Relaxed surfaces of ZrTa3N6 (P21/m)

Miller indices refer to the conventional cell with roughly a = 8.3 Å, b = 3.0 Å, c = 8.3 Å, beta = 90.3°. A slab's termination, or an adsorbate's site, needn't be the most stable one. Unless it was free, the lattice is the bulk crystal's, which may come from another functional.

A (310) slab (72 N, 36 Ta and 12 Zr atoms), relaxed in r2SCAN:
120
Lattice="8.2585 0 0 -0.0679 12.2441 0 0 0 26.1977" pbc="T T F"
N 1.498 5.97 6.932
N 2.675 11.614 6.976
N 3.737 2.364 7.629
Zr 2.465 4.331 7.582
Ta 4.254 0.408 7.697
Ta 8.123 6.537 7.734
N 0.292 8.663 7.739
Ta 1.438 10.368 7.769
N 7.24 4.703 7.894
N 5.205 10.598 7.914
N 6.157 1.198 7.991
N 1.013 2.65 8.074
N 6.215 7.472 8.068
N 4.293 5.173 8.294
N 2.973 8.791 8.327
N 8.015 11.289 8.316
Zr 5.57 3.317 8.421
Ta 8.082 1.173 8.499
Ta 4.299 7.206 8.505
Ta 6.682 9.505 8.585
Ta 8.227 4.228 9.543
Ta 3.981 10.261 9.524
N 3.811 0.214 9.606
Zr 2.553 2.157 9.621
N 2.039 4.367 9.727
N 0.252 6.451 9.71
Ta 1.506 8.216 9.693
N 1.825 10.404 9.744
N 7.253 2.439 9.895
N 5.058 8.484 9.943
N 0.961 0.725 10.179
N 3.045 6.832 10.211
N 6.06 10.977 10.31
N 4.499 2.919 10.35
Ta 4.254 5.021 10.427
N 6.367 4.965 10.438
N 7.819 8.952 10.359
Ta 8.074 11.133 10.493
Zr 5.691 1.011 10.557
Ta 6.564 7.133 10.616
Ta 1.521 5.904 11.556
Zr 2.489 12.07 11.564
Ta 0.107 2.029 11.715
Ta 3.885 8.112 11.737
N 3.694 10.201 11.727
N 0.262 4.159 11.829
N 1.758 8.158 11.765
N 7.304 0.201 11.912
N 2.132 2.172 11.857
N 5.024 6.269 11.897
N 3.099 4.568 12.24
N 7.847 6.655 12.331
N 0.855 10.656 12.265
N 4.471 0.622 12.36
N 5.979 8.672 12.373
Ta 4.247 2.727 12.494
N 6.368 2.714 12.465
Ta 8.02 8.828 12.491
Ta 6.592 4.871 12.616
Zr 5.607 10.949 12.554
Ta 1.531 3.69 13.581
Zr 2.448 9.856 13.643
N 1.755 5.847 13.733
Ta 3.876 5.833 13.704
Ta 0.035 11.977 13.707
N 3.652 7.939 13.838
N 2.076 12.133 13.825
N 0.276 1.905 13.866
N 7.2 10.149 13.933
N 5.024 3.993 13.958
N 3.099 2.291 14.3
N 5.991 6.388 14.341
N 0.819 8.359 14.285
N 6.365 0.402 14.433
N 7.86 4.401 14.369
Ta 4.237 0.448 14.461
Ta 8.016 6.532 14.483
N 4.361 10.604 14.471
Ta 6.602 2.656 14.642
Zr 5.566 8.734 14.634
Ta 1.559 1.427 15.582
Zr 2.432 7.55 15.641
Ta -0.019 9.671 15.705
Ta 3.869 3.539 15.771
N 1.756 3.596 15.76
N 3.624 5.641 15.848
N 0.236 11.852 15.839
N 1.995 9.828 15.887
N 5.077 1.728 15.987
N 7.162 7.835 16.019
N 3.065 0.076 16.254
N 0.87 6.121 16.303
Ta 6.616 0.345 16.505
N 7.871 2.11 16.487
N 6.084 4.193 16.471
N 6.229 10.4 16.454
Zr 5.569 6.403 16.577
N 4.312 8.346 16.592
Ta 8.155 4.333 16.655
Ta 4.074 10.543 16.674
Ta 1.373 11.299 17.613
Ta 3.824 1.354 17.693
Ta 0.041 7.388 17.699
Zr 2.553 5.243 17.777
N 3.83 3.388 17.903
N 0.04 9.515 17.882
N 5.081 12.014 17.87
N 1.908 1.089 18.13
N 7.11 5.911 18.124
N 1.966 7.362 18.207
N 0.883 3.857 18.303
N 2.85 10.207 18.284
Ta 6.617 10.436 18.429
Ta -0.001 2.023 18.464
Ta 3.868 8.152 18.501
N 7.763 12.142 18.458
Zr 5.658 4.229 18.616
N 4.386 6.196 18.569
N 5.38 9.191 19.222
N 6.625 2.59 19.266

A (10-1) slab (24 N, 12 Ta and 4 Zr atoms), relaxed in r2SCAN:
40
Lattice="3.0474 0 0 0 11.5509 0 0 0 26.093" pbc="T T F"
N 2.286 5.656 7.575
N 2.286 2.085 7.689
N 2.286 8.49 8.123
Ta 2.286 3.902 8.464
Zr 0.762 6.664 8.582
Ta 0.762 9.74 8.561
N 2.286 11.201 8.869
Ta 0.762 1.314 8.963
N 0.762 4.718 9.647
N 2.286 2.415 10.057
N 0.762 9.279 10.397
N 2.286 6.9 10.586
N 0.762 0.486 11.096
Zr 2.286 4.723 11.276
Ta 2.286 10.523 11.386
Ta 0.762 7.635 11.795
Ta 2.286 1.736 12.047
N 0.762 3.241 12.087
N 0.762 9.568 12.678
N 0.762 5.655 12.753
N 2.286 0.04 13.34
N 2.286 7.678 13.415
N 2.286 2.454 14.006
Ta 0.762 3.958 14.046
Ta 2.286 9.611 14.298
Ta 0.762 6.722 14.707
Zr 0.762 0.972 14.817
N 2.286 5.209 14.997
N 0.762 10.346 15.507
N 2.286 7.967 15.696
N 0.762 3.28 16.036
N 2.286 0.977 16.446
Ta 2.286 4.381 17.13
N 0.762 6.045 17.224
Ta 2.286 7.506 17.532
Zr 2.286 10.582 17.51
Ta 0.762 1.793 17.629
N 0.762 8.756 17.97
N 0.762 3.61 18.404
N 0.762 0.039 18.518

A (001) slab (48 N, 24 Ta and 8 Zr atoms), relaxed in r2SCAN with the first 38 atoms held:
80
Lattice="6.0949 0 0 0 8.1451 0 0 0 31.5163" pbc="T T F"
N 0.762 3.687 12.263
N 3.809 3.687 12.263
N 2.286 7.188 12.891
N 5.333 7.188 12.891
Ta 0.762 5.661 13.096
Ta 3.809 5.661 13.096
Ta 2.286 2.622 13.322
Ta 5.333 2.622 13.322
N 0.762 1.094 13.526
N 3.809 1.094 13.526
N 2.286 4.596 14.155
N 5.333 4.596 14.155
Ta 2.286 0.115 14.812
Ta 5.333 0.115 14.812
N 0.762 6.695 15.061
N 3.809 6.695 15.061
N 2.286 2.419 15.366
N 5.333 2.419 15.366
Zr 0.762 4.119 15.758
Zr 3.809 4.119 15.758
N 0.762 0.518 16.363
N 3.809 0.518 16.363
N 2.286 5.3 16.962
N 5.333 5.3 16.962
Ta 0.762 6.742 17.18
Ta 3.809 6.742 17.18
Ta 2.286 1.61 17.496
Ta 5.333 1.61 17.496
N 0.762 3.052 17.714
N 3.809 3.052 17.714
N 2.286 7.833 18.313
N 5.333 7.833 18.313
Zr 2.286 4.232 18.918
Zr 5.333 4.232 18.918
N 0.762 5.932 19.31
N 3.809 5.932 19.31
N 2.286 1.657 19.615
N 5.333 1.657 19.615
Zr 0.762 4.312 7.693
N 3.809 0.328 8.203
N 0.762 0.526 8.181
N 2.205 5.527 8.338
N 5.414 5.527 8.338
Ta 3.809 6.597 9.054
Ta 0.762 6.931 9.106
Ta 2.393 1.389 9.249
Ta 5.225 1.389 9.249
N 0.762 3.058 9.235
N 3.809 2.929 9.34
N 2.305 7.708 10.191
N 5.313 7.708 10.191
Zr 2.296 4.069 10.627
Zr 5.322 4.069 10.627
N 3.809 5.669 10.864
N 0.762 5.769 11.009
N 2.25 1.657 11.341
N 5.369 1.657 11.341
Ta 3.809 0.169 11.615
Ta 0.762 0.043 11.715
Ta 0.762 0.06 19.887
Ta 3.809 0.105 19.854
N 3.809 3.772 20.492
N 0.762 3.766 20.553
N 2.25 7.225 21.216
N 5.369 7.225 21.216
Ta 3.809 5.7 21.353
Ta 0.762 5.598 21.463
N 3.809 1.195 21.621
Ta 2.285 2.684 21.566
Ta 5.333 2.684 21.566
N 0.762 1.227 21.695
N 2.358 4.719 22.464
N 5.26 4.719 22.464
Ta 2.294 0.198 23.073
Ta 5.325 0.198 23.073
N 2.438 2.238 23.559
N 5.18 2.238 23.559
N 3.809 7.283 23.632
Zr 3.809 3.702 23.905
N 0.762 7.519 23.861

A (101) slab (24 N, 12 Ta and 4 Zr atoms), relaxed in r2SCAN:
40
Lattice="3.0474 0 0 0 11.6475 0 0 0 25.86" pbc="T T F"
N 2.286 9.528 7.549
N 2.286 5.942 7.655
N 2.286 3.367 8.102
Ta 2.286 7.845 8.419
Ta 0.762 2.029 8.471
Ta 0.762 5.022 8.633
N 2.286 0.587 8.69
Zr 0.762 10.449 8.826
N 0.762 6.876 9.646
N 2.286 9.111 10.013
N 0.762 2.497 10.28
N 2.286 4.876 10.445
N 0.762 11.18 11.049
Zr 2.286 1.135 11.226
Ta 2.286 7.01 11.197
Ta 0.762 4.041 11.721
Ta 2.286 9.979 11.905
N 0.762 8.395 11.996
N 0.762 6.073 12.464
N 0.762 2.062 12.627
N 2.286 4.001 13.233
N 2.286 11.638 13.396
N 2.286 9.316 13.864
Ta 0.762 7.732 13.955
Ta 2.286 2.022 14.139
Zr 0.762 4.928 14.634
Ta 0.762 10.701 14.663
N 2.286 6.531 14.811
N 0.762 1.188 15.415
N 2.286 3.566 15.58
N 0.762 8.599 15.847
N 2.286 10.835 16.214
Zr 2.286 7.262 17.034
Ta 2.286 1.042 17.227
N 0.762 5.476 17.17
Ta 2.286 4.034 17.389
Ta 0.762 9.865 17.441
N 0.762 2.696 17.758
N 0.762 0.122 18.205
N 0.762 8.183 18.311
